Relaxed structures from a DFT study of Ag on Nb's site in Nb (Im-3m)

They can include metastable forms and reference structures, such as a clean host or a free molecule. Learned potentials proposed many of the starting structures, and made any amorphous part.

A periodic cell (AgNb215), relaxed in r2SCAN:
216
Lattice="-9.9131 9.9131 9.9131 9.9131 -9.9131 9.9131 9.9131 9.9131 -9.9131" pbc="T T T"
Nb 8.234 8.234 -8.234
Nb 6.597 6.597 -6.597
Nb 9.913 6.613 -6.613
Nb 6.613 9.913 -6.613
Nb 4.957 4.957 -4.957
Nb 8.263 4.957 -4.957
Nb 11.563 4.957 -4.957
Nb 4.957 8.263 -4.957
Nb 8.266 8.266 -4.967
Nb 4.957 11.563 -4.957
Nb 3.316 3.316 -3.316
Nb 6.609 3.301 -3.301
Nb 9.913 3.303 -3.303
Nb 13.218 3.301 -3.301
Nb 3.301 6.609 -3.301
Nb 6.612 6.612 -3.304
Nb 9.913 6.609 -3.305
Nb 3.303 9.913 -3.303
Nb 6.609 9.913 -3.305
Nb 3.301 13.218 -3.301
Nb 1.679 1.679 -1.679
Nb 8.258 1.653 -1.653
Nb 11.569 1.653 -1.653
Nb 8.261 4.957 -1.652
Nb 11.565 4.957 -1.652
Nb 1.653 8.258 -1.653
Nb 4.957 8.261 -1.652
Nb 8.26 8.26 -1.655
Nb 1.653 11.569 -1.653
Nb 4.957 11.565 -1.652
Nb 4.946 1.647 -1.647
Nb 14.88 1.647 -1.647
Nb 1.647 4.946 -1.647
Nb 4.956 4.956 -1.65
Nb 1.647 14.88 -1.647
Ag 0 0 0
Nb 3.295 0 0
Nb 6.625 0 0
Nb 9.913 0 0
Nb 13.202 0 0
Nb 16.531 0 0
Nb 0 3.295 0
Nb 3.3 3.3 0
Nb 6.608 3.304 0
Nb 9.913 3.306 0
Nb 13.218 3.304 0
Nb 0 6.625 0
Nb 3.304 6.608 0
Nb 6.611 6.611 0
Nb 9.913 6.608 0
Nb 0 9.913 0
Nb 3.306 9.913 0
Nb 6.608 9.913 0
Nb 0 13.202 0
Nb 3.304 13.218 0
Nb 0 16.531 0
Nb 4.946 -1.647 1.647
Nb 14.88 -1.647 1.647
Nb 4.946 1.647 1.647
Nb 14.88 1.647 1.647
Nb -1.647 4.946 1.647
Nb 1.647 4.946 1.647
Nb 4.956 4.956 1.65
Nb -1.647 14.88 1.647
Nb 1.647 14.88 1.647
Nb 1.679 -1.679 1.679
Nb 8.258 -1.653 1.653
Nb 11.569 -1.653 1.653
Nb -1.679 1.679 1.679
Nb 1.679 1.679 1.679
Nb 8.258 1.653 1.653
Nb 11.569 1.653 1.653
Nb 8.261 4.957 1.652
Nb 11.565 4.957 1.652
Nb -1.653 8.258 1.653
Nb 1.653 8.258 1.653
Nb 4.957 8.261 1.652
Nb 8.26 8.26 1.655
Nb -1.653 11.569 1.653
Nb 1.653 11.569 1.653
Nb 4.957 11.565 1.652
Nb 3.316 -3.316 3.316
Nb 6.609 -3.301 3.301
Nb 9.913 -3.303 3.303
Nb 13.218 -3.301 3.301
Nb 0 0 3.295
Nb 3.3 0 3.3
Nb 6.608 0 3.304
Nb 9.913 0 3.306
Nb 13.218 0 3.304
Nb -3.316 3.316 3.316
Nb 0 3.3 3.3
Nb 3.316 3.316 3.316
Nb 6.609 3.301 3.301
Nb 9.913 3.303 3.303
Nb 13.218 3.301 3.301
Nb -3.301 6.609 3.301
Nb 0 6.608 3.304
Nb 3.301 6.609 3.301
Nb 6.612 6.612 3.304
Nb 9.913 6.609 3.305
Nb -3.303 9.913 3.303
Nb 0 9.913 3.306
Nb 3.303 9.913 3.303
Nb 6.609 9.913 3.305
Nb -3.301 13.218 3.301
Nb 0 13.218 3.304
Nb 3.301 13.218 3.301
Nb 1.647 -1.647 4.946
Nb -1.647 1.647 4.946
Nb 1.647 1.647 4.946
Nb 4.957 -4.957 4.957
Nb 8.263 -4.957 4.957
Nb 11.563 -4.957 4.957
Nb 8.261 -1.652 4.957
Nb 11.565 -1.652 4.957
Nb 4.956 -1.65 4.956
Nb 4.956 1.65 4.956
Nb 8.261 1.652 4.957
Nb 11.565 1.652 4.957
Nb -4.957 4.957 4.957
Nb -1.65 4.956 4.956
Nb 1.65 4.956 4.956
Nb 4.957 4.957 4.957
Nb 8.263 4.957 4.957
Nb 11.563 4.957 4.957
Nb -4.957 8.263 4.957
Nb -1.652 8.261 4.957
Nb 1.652 8.261 4.957
Nb 4.957 8.263 4.957
Nb 8.266 8.266 4.967
Nb -4.957 11.563 4.957
Nb -1.652 11.565 4.957
Nb 1.652 11.565 4.957
Nb 4.957 11.563 4.957
Nb 6.597 -6.597 6.597
Nb 9.913 -6.613 6.613
Nb 3.301 -3.301 6.609
Nb 6.612 -3.304 6.612
Nb 9.913 -3.305 6.609
Nb 0 0 6.625
Nb 3.304 0 6.608
Nb 6.611 0 6.611
Nb 9.913 0 6.608
Nb -3.301 3.301 6.609
Nb 0 3.304 6.608
Nb 3.301 3.301 6.609
Nb 6.612 3.304 6.612
Nb 9.913 3.305 6.609
Nb -6.597 6.597 6.597
Nb -3.304 6.612 6.612
Nb 0 6.611 6.611
Nb 3.304 6.612 6.612
Nb 6.597 6.597 6.597
Nb 9.913 6.613 6.613
Nb -6.613 9.913 6.613
Nb -3.305 9.913 6.609
Nb 0 9.913 6.608
Nb 3.305 9.913 6.609
Nb 6.613 9.913 6.613
Nb 8.234 -8.234 8.234
Nb -8.234 8.234 8.234
Nb 8.234 8.234 8.234
Nb 4.957 -4.957 8.263
Nb 8.266 -4.967 8.266
Nb 1.653 -1.653 8.258
Nb 4.957 -1.652 8.261
Nb 8.26 -1.655 8.26
Nb -1.653 1.653 8.258
Nb 1.653 1.653 8.258
Nb 4.957 1.652 8.261
Nb 8.26 1.655 8.26
Nb -4.957 4.957 8.263
Nb -1.652 4.957 8.261
Nb 1.652 4.957 8.261
Nb 4.957 4.957 8.263
Nb 8.266 4.967 8.266
Nb -4.967 8.266 8.266
Nb -1.655 8.26 8.26
Nb 1.655 8.26 8.26
Nb 4.967 8.266 8.266
Nb 6.613 -6.613 9.913
Nb 3.303 -3.303 9.913
Nb 6.609 -3.305 9.913
Nb 0 0 9.913
Nb 3.306 0 9.913
Nb 6.608 0 9.913
Nb -3.303 3.303 9.913
Nb 0 3.306 9.913
Nb 3.303 3.303 9.913
Nb 6.609 3.305 9.913
Nb -6.613 6.613 9.913
Nb -3.305 6.609 9.913
Nb 0 6.608 9.913
Nb 3.305 6.609 9.913
Nb 6.613 6.613 9.913
Nb 4.957 -4.957 11.563
Nb 1.653 -1.653 11.569
Nb 4.957 -1.652 11.565
Nb -1.653 1.653 11.569
Nb 1.653 1.653 11.569
Nb 4.957 1.652 11.565
Nb -4.957 4.957 11.563
Nb -1.652 4.957 11.565
Nb 1.652 4.957 11.565
Nb 4.957 4.957 11.563
Nb 3.301 -3.301 13.218
Nb 0 0 13.202
Nb 3.304 0 13.218
Nb -3.301 3.301 13.218
Nb 0 3.304 13.218
Nb 3.301 3.301 13.218
Nb 1.647 -1.647 14.88
Nb -1.647 1.647 14.88
Nb 1.647 1.647 14.88
Nb 0 0 16.531
